Relaxed point defects in Bi2Mo3O12 (P21/c)

Each is one defect in a periodic cell, named by the atoms that it adds and removes. Nearby atoms may have rearranged, and its site needn't be the most stable one. Unless it was free, the lattice is the bulk crystal's, which may come from another functional.

Sr in place of one Bi atom (Bi15Mo24O96Sr, charge -1), loosely relaxed in r2SCAN:
136
Lattice="4.9268 0 -10.8833 7.7082 -11.4661 -0.0292 -7.7082 -11.4661 0.0292" pbc="T T T"
O 2.538 -6.427 -10.653
O 2.552 -17.887 -10.623
O 2.797 -9.118 -10.162
O 10.493 -9.094 -10.17
O 5.532 -20.492 -10.072
O 1.686 -14.829 -10.1
O 9.378 -14.816 -10.117
O -1.95 -12.018 -10.102
O 5.585 -12.022 -10.055
O 5.506 -9.047 -10.057
Mo 4.181 -21.6 -10.025
Bi 3.836 -15.735 -9.998
Mo 4.175 -10.16 -10.015
Bi 3.842 -4.23 -10.004
O 2.163 -11.789 -9.896
O 9.75 -11.782 -9.924
Mo -0.035 -15.486 -9.698
Mo 7.661 -15.477 -9.717
O 5.897 -14.938 -9.28
O 5.912 -3.473 -9.312
O 5.353 -17.787 -9.22
O 5.307 -6.381 -9.174
O 3.607 -2.354 -8.756
O 3.602 -13.855 -8.706
O 0.174 -13.587 -8.66
O 7.861 -13.602 -8.653
Mo 1.942 -12.98 -8.703
Mo 9.629 -12.972 -8.73
O 0.32 -16.613 -8.465
O 8.02 -16.617 -8.492
O -3.474 -10.936 -8.386
O 4.207 -10.842 -8.291
Bi 1.73 -18.768 -8.216
Bi 1.661 -7.279 -8.23
Bi 5.682 -12.971 -8.097
Bi -2.029 -12.906 -8.111
O 3.16 -16.564 -8.045
O 3.17 -5.072 -8.047
O -0.675 -10.892 -7.77
O 7.033 -10.878 -7.839
O 3.844 -19.566 -7.716
Mo 5.431 -18.679 -7.705
O -0.512 -7.882 -7.717
O 7.179 -7.825 -7.682
O 3.777 -8.128 -7.643
Mo 5.422 -7.226 -7.643
O 2.046 -12.145 -7.172
O 9.743 -12.146 -7.196
O 9.119 -9.191 -7.066
O 1.489 -9.19 -7.045
Mo -0.296 -9.735 -6.551
Mo 7.405 -9.731 -6.617
O 5.216 -17.517 -6.477
O 5.19 -6.042 -6.442
O 1.869 -17.809 -6.262
Mo 3.205 -15.916 -6.31
O 1.87 -14.809 -6.254
Bi 3.547 -9.967 -6.33
O 1.813 -6.301 -6.283
Mo 3.21 -4.429 -6.318
O 1.873 -3.319 -6.258
Sr 3.526 -21.561 -6.152
O 4.575 -14.86 -6.157
O 5.681 -9.062 -6.216
O 4.583 -3.386 -6.16
O -1.907 -9.064 -6.09
O -2.823 -12.206 -5.682
O 4.842 -12.169 -5.693
O 0.138 -10.775 -5.173
O 7.743 -10.773 -5.221
O 0.343 -19.53 -4.651
O 6.916 -13.86 -4.701
O 0.379 -8.07 -4.676
O 3.123 -16.645 -4.578
O -0.771 -13.862 -4.641
Bi 1.362 -12.956 -4.573
O 3.086 -8.149 -4.6
Mo 1.759 -7.032 -4.554
O 3.122 -5.178 -4.595
Bi 1.343 -1.51 -4.589
Mo 1.735 -18.499 -4.512
O 3.039 -19.62 -4.44
O -0.319 -16.869 -4.438
O -0.339 -5.417 -4.435
Mo -2.504 -13.208 -4.271
Mo 5.193 -13.197 -4.302
O -4.273 -13.711 -3.805
O 3.439 -13.713 -3.822
O -4.831 -10.799 -3.73
O 2.89 -10.798 -3.718
O 1.129 -3.347 -3.276
Mo -0.528 -15.686 -3.239
O -2.305 -15.082 -3.206
O 5.411 -15.076 -3.217
O 1.138 -14.809 -3.248
Mo -0.534 -4.229 -3.241
O -2.139 -12.037 -3.074
O 5.575 -12.047 -3.092
O 1.737 -17.777 -2.801
Bi 6.961 -9.957 -2.819
Bi -0.738 -9.945 -2.816
O 1.772 -6.348 -2.828
Bi 3.206 -15.687 -2.629
O 0.712 -12.077 -2.614
O 8.429 -12.069 -2.649
Bi 3.215 -4.21 -2.636
O -3.098 -6.297 -2.373
O 4.602 -6.316 -2.366
O 1.326 -20.563 -2.157
Mo 2.998 -9.957 -2.193
Mo -4.699 -9.944 -2.207
O -2.932 -9.334 -2.246
O 4.764 -9.344 -2.231
O 1.338 -9.073 -2.179
O -0.435 -16.522 -1.71
O -0.4 -5.068 -1.713
O -0.971 -19.45 -1.598
O -0.965 -7.976 -1.62
Mo -2.728 -7.451 -1.162
Mo 4.977 -7.463 -1.15
O -4.854 -11.147 -1.026
O 2.777 -11.145 -1.001
O -0.593 -13.873 -0.857
Mo 0.738 -12.767 -0.891
O -0.665 -10.901 -0.852
O 7.009 -10.922 -0.861
Bi 1.109 -7.219 -0.87
Mo 0.801 -1.331 -0.916
Bi 1.103 -18.711 -0.843
O -5.534 -13.859 -0.808
O -4.449 -8.118 -0.776
O 3.251 -8.116 -0.763
O -0.552 -2.416 -0.835
O 2.115 -13.811 -0.747
O 2.401 -16.505 -0.232
O 2.415 -5.067 -0.234

Sr in place of one Bi atom (Bi15Mo24O96Sr, charge +1), loosely relaxed in r2SCAN:
136
Lattice="4.9268 0 -10.8833 7.7082 -11.4661 -0.0292 -7.7082 -11.4661 0.0292" pbc="T T T"
O 2.54 -17.928 -10.635
O 2.567 -6.445 -10.622
O 10.003 -11.978 -10.477
O 9.374 -14.818 -10.302
O 10.394 -9.263 -10.205
Mo 4.056 -21.765 -10.066
O 1.718 -14.83 -10.069
O 5.627 -11.991 -10.062
O 2.791 -9.139 -10.116
O -2.237 -12.075 -9.965
Mo 4.185 -10.158 -10.005
O 5.498 -9.026 -10.028
Bi 3.946 -4.465 -10.01
Bi 3.854 -15.727 -9.949
O 2.137 -11.812 -9.878
O 5.341 -20.684 -9.756
Mo 7.631 -15.463 -9.787
Mo 0.003 -15.507 -9.705
O 5.956 -14.874 -9.26
O 5.922 -3.555 -9.266
O 5.32 -17.788 -9.222
Mo 9.724 -13.113 -9.244
O 5.259 -6.364 -9.236
O 3.596 -2.47 -8.819
O 3.629 -13.831 -8.667
O 8.034 -13.442 -8.693
Mo 1.941 -12.987 -8.676
O 0.162 -13.619 -8.639
O 0.357 -16.652 -8.49
O 8.057 -16.542 -8.542
O 4.235 -10.883 -8.277
O 3.756 -22.647 -8.224
Bi 1.74 -18.745 -8.178
Bi 1.634 -7.313 -8.227
Bi 5.65 -12.862 -8.069
O 3.137 -5.118 -8.057
O 3.16 -16.566 -8.021
Bi -1.995 -13.109 -8.03
O 10.181 -11.762 -7.863
O 7.085 -10.875 -7.859
O 7.171 -7.844 -7.762
O 3.826 -19.588 -7.665
Mo 5.407 -18.688 -7.709
O -0.818 -10.934 -7.724
O -0.558 -7.92 -7.733
Mo 5.425 -7.246 -7.695
O 3.76 -8.125 -7.641
O 2.018 -12.127 -7.162
O 1.456 -9.223 -7.054
O 9.123 -9.15 -6.99
Mo 7.409 -9.723 -6.625
O 5.227 -17.531 -6.475
Mo -0.334 -9.771 -6.542
O 5.272 -6.071 -6.493
Mo 3.171 -4.395 -6.356
Mo 3.199 -15.899 -6.283
O 1.879 -14.776 -6.258
Bi 3.525 -9.949 -6.315
O 1.743 -6.278 -6.293
O 4.587 -3.397 -6.272
O 1.88 -3.241 -6.3
O 1.832 -17.78 -6.231
O 5.69 -9.05 -6.244
O 4.58 -14.872 -6.119
Sr 3.541 -21.46 -5.954
O -1.894 -9.066 -5.999
O 4.878 -12.183 -5.704
O -2.873 -12.196 -5.63
O 0.14 -10.798 -5.17
O 7.749 -10.762 -5.23
O 0.373 -8.074 -4.654
O 3.08 -8.13 -4.659
O 0.306 -19.508 -4.572
O 6.948 -13.857 -4.637
O -0.769 -13.83 -4.647
Bi 1.364 -12.923 -4.565
Mo 1.739 -7.025 -4.578
O 3.132 -5.147 -4.644
Mo 1.689 -18.451 -4.479
O 3.087 -16.614 -4.546
Bi 1.36 -1.518 -4.501
O 3.004 -19.553 -4.398
O -0.254 -16.85 -4.42
O -0.349 -5.397 -4.399
Mo 5.217 -13.18 -4.282
Mo -2.492 -13.19 -4.232
O -4.26 -13.725 -3.783
O 3.459 -13.686 -3.797
O 2.891 -10.781 -3.75
O -4.824 -10.784 -3.6
O 1.158 -3.353 -3.252
Mo -0.501 -15.673 -3.217
O -2.28 -15.083 -3.214
O 5.42 -15.065 -3.194
O 1.139 -14.771 -3.21
Mo -0.526 -4.216 -3.202
O 5.594 -12.007 -3.098
O -2.134 -12.029 -3.025
Bi 6.976 -9.85 -2.911
O 1.791 -6.337 -2.853
O 1.727 -17.744 -2.751
Bi -0.752 -9.941 -2.802
Bi 3.249 -4.241 -2.662
Bi 3.234 -15.628 -2.616
O 0.722 -12.062 -2.593
O 0.758 -0.632 -2.59
O 4.623 -6.287 -2.41
O 4.778 -9.325 -2.274
O -3.099 -6.295 -2.341
Mo 3.005 -9.947 -2.219
O 1.329 -9.088 -2.189
O 1.32 -20.524 -2.134
Mo -4.73 -9.934 -2.075
O -2.947 -9.353 -2.137
O -0.422 -16.518 -1.688
O -0.381 -5.081 -1.678
O -0.974 -19.438 -1.606
O -0.974 -7.978 -1.62
Mo 4.964 -7.448 -1.198
Mo -2.736 -7.459 -1.145
O 2.811 -11.14 -1.03
Bi 1.089 -18.644 -0.866
Mo 0.756 -12.763 -0.881
O -4.981 -11.115 -0.877
O 7.134 -10.818 -0.929
Bi 1.108 -7.227 -0.915
O -0.532 -2.429 -0.903
Mo 0.779 -1.31 -0.86
O -0.577 -13.858 -0.826
O -0.666 -10.887 -0.834
O 3.249 -8.117 -0.828
O -5.554 -13.808 -0.651
O 2.137 -13.821 -0.709
O -4.469 -8.089 -0.732
O 2.325 -16.545 -0.228
O 2.433 -5.057 -0.249
